Relaxed surfaces of SbCsLa2S2 (P-3m1)

Miller indices refer to the conventional cell with roughly a = 4.5 Å, c = 11.6 Å. A slab's termination, or an adsorbate's site, needn't be the most stable one. Unless it was free, the lattice is the bulk crystal's, which may come from another functional.

A (0001) slab (2 Cs, 4 La, 4 S and 2 Sb atoms), relaxed in r2SCAN+rVV10:
12
Lattice="4.4297 0 0 0 7.6724 0 0 0 28.167" pbc="T T F"
Cs 0 0.071 8.52
S 2.215 6.457 10.62
S 0 2.499 10.718
La 0 5.079 12.027
La 2.215 1.302 12.154
Sb 2.215 3.9 14.064
Sb 0 7.609 14.103
La 0 2.535 16.013
La 2.215 6.429 16.14
S 2.215 1.337 17.449
S 0 5.052 17.547
Cs 2.215 3.765 19.647

A (0001) slab (1 Cs, 2 La, 2 S and 1 Sb atoms), relaxed in r2SCAN+rVV10 with the first 3 atoms held:
6
Lattice="4.4297 0 0 -2.2148 3.8362 0 0 0 25.6931" pbc="T T F"
Sb 0 0 11.61
La 0 2.557 13.602
S 2.215 1.279 15.029
S 0 2.557 8.32
La 2.215 1.279 9.402
Cs 0 0 17.264

A (01-12) slab (5 Cs, 10 La, 10 S and 5 Sb atoms), relaxed in r2SCAN+rVV10:
30
Lattice="4.4297 0 0 0 14.0641 0 0 0 29.7962" pbc="T T F"
Cs 0 4.952 8.291
S 2.215 7.781 8.393
Sb 2.215 11.956 8.354
La 0 0.204 8.599
La 0 9.554 8.599
S 2.215 2.11 8.764
S 0 9.83 11.431
La 2.215 2.412 11.646
Sb 0 0.026 11.707
Cs 2.215 7.049 11.737
La 2.215 11.716 11.656
S 0 4.285 11.941
S 2.215 11.909 14.574
Sb 2.215 2.093 14.898
La 0 4.458 14.873
Cs 0 9.125 14.898
La 0 13.792 14.923
S 2.215 6.34 15.222
S 0 13.965 17.855
Sb 0 4.159 18.089
La 2.215 6.534 18.14
Cs 2.215 11.201 18.059
La 2.215 1.774 18.15
S 0 8.42 18.365
S 2.215 2.076 21.032
La 0 3.982 21.197
La 0 8.696 21.197
Sb 2.215 6.294 21.442
S 2.215 10.469 21.403
Cs 0 13.298 21.505

A (01-13) slab (10 Cs, 20 La, 20 S and 10 Sb atoms), relaxed in r2SCAN+rVV10:
60
Lattice="8.8594 0 0 -2.2148 16.4737 0 0 0 30.1041" pbc="T T F"
Cs 0 3.782 8.109
S 2.166 1.415 9.069
S 6.692 1.416 9.069
La 6.643 15.988 9.289
La 2.215 16.08 9.251
Sb 0.024 13.723 9.474
Sb 4.405 13.721 9.471
La 2.211 11.434 10.171
La 6.647 11.448 10.158
S -0.007 9.638 10.271
S 4.436 9.661 10.295
Cs 2.259 6.966 10.88
Cs 6.6 6.967 10.879
S 0 4.267 11.65
La 2.232 2.354 11.798
La 6.627 2.355 11.799
S 4.429 4.26 11.759
Sb 4.43 0.021 12.347
Sb -0.001 0.022 12.354
La 0.001 14.162 12.767
La 4.428 14.16 12.765
S 2.214 12.26 12.885
S 6.645 12.262 12.874
Cs -0.002 9.582 13.715
Cs 4.432 9.59 13.732
La 0 4.998 14.529
La 4.43 4.997 14.548
S 2.206 6.91 14.493
S 6.653 6.91 14.495
Sb 2.215 2.68 15.052
Sb 6.645 2.68 15.052
La 0 0.363 15.556
La 4.43 0.362 15.575
S 0.009 14.923 15.611
S 4.421 14.923 15.609
Cs 6.643 12.243 16.373
Cs 2.217 12.251 16.389
S 0.001 9.574 17.219
S 4.429 9.571 17.23
La 2.214 7.672 17.337
La 6.646 7.673 17.339
Sb 0 5.339 17.757
Sb 4.43 5.338 17.75
S 0 1.1 18.345
La 2.198 3.006 18.306
La 6.662 3.005 18.306
S 4.429 1.093 18.454
Cs -0.044 14.868 19.224
Cs 4.474 14.867 19.226
S 2.222 12.195 19.833
S 6.638 12.173 19.809
La 0.003 10.399 19.933
La 4.427 10.386 19.946
Sb 2.191 8.11 20.63
Sb 6.669 8.112 20.633
La 4.431 5.846 20.816
La 0 5.754 20.853
S 2.263 3.945 21.035
S 6.597 3.944 21.035
Cs 4.43 1.578 21.995

A (01-11) slab (8 Cs, 16 La, 16 S and 8 Sb atoms), relaxed in r2SCAN+rVV10:
48
Lattice="8.8594 0 0 -2.2148 12.3955 0 0 0 30.9715" pbc="T T F"
Cs 0 6.011 7.976
S 2.158 8.472 8.838
S 6.702 8.473 8.836
La 4.43 10.003 9.469
La 0 10.106 9.529
Sb 4.454 0.042 9.903
Sb 8.836 0.052 9.904
La 2.226 2.161 10.744
La 6.634 2.175 10.767
S 0.006 4.017 11.309
S 4.424 3.944 11.424
Cs 2.271 6.74 11.77
Cs 6.588 6.741 11.768
S 0.001 9.549 12.337
S 4.429 9.549 12.297
La 2.22 11.296 13.021
La 6.64 11.298 13.018
Sb 2.209 1.195 13.69
Sb 6.65 1.191 13.719
La 0.001 3.525 14.236
La 4.428 3.504 14.268
S 2.209 5.223 15.071
S 6.651 5.223 15.067
Cs -0.001 7.98 15.489
Cs 4.431 7.977 15.482
S 2.221 10.734 15.901
S 6.638 10.735 15.904
La 6.643 0.036 16.735
La 2.216 0.058 16.704
Sb -0.005 2.371 17.252
Sb 4.436 2.367 17.281
La 2.21 4.661 17.951
La 6.649 4.659 17.953
S 4.429 6.409 18.635
S 0.001 6.408 18.674
Cs 2.158 9.217 19.201
Cs 6.701 9.217 19.203
S 0.006 12.013 19.548
S 4.424 11.94 19.662
La 0.01 1.387 20.205
La 4.418 1.401 20.227
Sb 2.19 3.519 21.069
Sb 6.668 3.509 21.068
La 4.43 5.852 21.443
La 0 5.954 21.502
S 2.272 7.485 22.133
S 6.587 7.484 22.136
Cs 4.429 9.946 22.995
